Computed properties of TaW3Mo8 (Immm)

The starting structure is a guess, made by putting other elements into another crystal's structure, and relaxing or resizing it with learned potentials.

How was it computed?
Our DFT code relaxed the cell in r2SCAN, with our DFT code's soft PAW datasets, plane waves to 500 eV, Gaussian smearing of 0.1 eV. That geometry also served for the hybrid HSE06 (our DFT code). A copy was also relaxed with PBEsol (our DFT code).

Computing times, on virtual CPUs of a shared AMD EPYC server
Method | k-points | One run
r2SCAN (our DFT code) | 8×8×8 | 2.6 min on 1 CPU
r2SCAN (VASP) | 8×8×8 | not given
PBEsol (our DFT code) | 8×8×8 | 1.8 min on 1 CPU
MS-B86bl (VASP) | 8×8×8 | not given
r2SCAN+SOC (our DFT code) | 8×8×8 | 1.8 min on 4 CPUs
HSE06 (our DFT code) | 8×8×8 | 67 s on 16 CPUs
One run is the wall time to compute the 12-atom cell from scratch, at fixed geometry with those k-points, plus any analysis of its bands, orbitals and charges, which differs between methods.

HSE06 tends to make a metal's bands too wide and its moments too large, so a GGA is often nearer to measurement. The density of states is a broadened average over interpolated bands, and can be 20% or more from the value at the Fermi level itself.

Where are the atoms?
The crystal is orthorhombic (Immm). Its primitive cell in POSCAR format:
TaW3Mo8
1.0
-2.2387 4.475 4.7509
2.2387 -4.475 4.7509
2.2387 4.475 -4.7509
Mo Ta W
8 1 3
Direct
0.3333 0.3333 0
0.6667 0.6667 0
0.169 0.669 0.5
0.831 0.331 0.5
0.4193 0.1675 0.2518
0.5807 0.8325 0.7482
0.9157 0.1675 0.7482
0.0843 0.8325 0.2518
0 0 0
0.5 0 0.5
0.7493 0.5 0.2493
0.2507 0.5 0.7507

What does the calculation predict?
Property | r2SCAN | HSE06 | PBEsol
Formation energy (eV/atom) | −0.054 | n/a | −0.055
Volume per atom (Å³) | 15.87 | n/a | 15.58
Bulk modulus (GPa) | n/a | n/a | 285
Density of states within 0.4 eV of E_F (states/eV per atom) | 0.49 | 0.39 | 0.54
Shear modulus (GPa) | n/a | n/a | 130

It has no band gap in r2SCAN, and the states at the Fermi level are mainly Mo d and W d. It has none in HSE06 either. The machine-learned potential PET-MAD-S 1.6 disagrees on the bulk modulus, giving 197 GPa.

What is known of its stability?
At 0 K, PBEsol finds no imaginary vibration at the zone centre.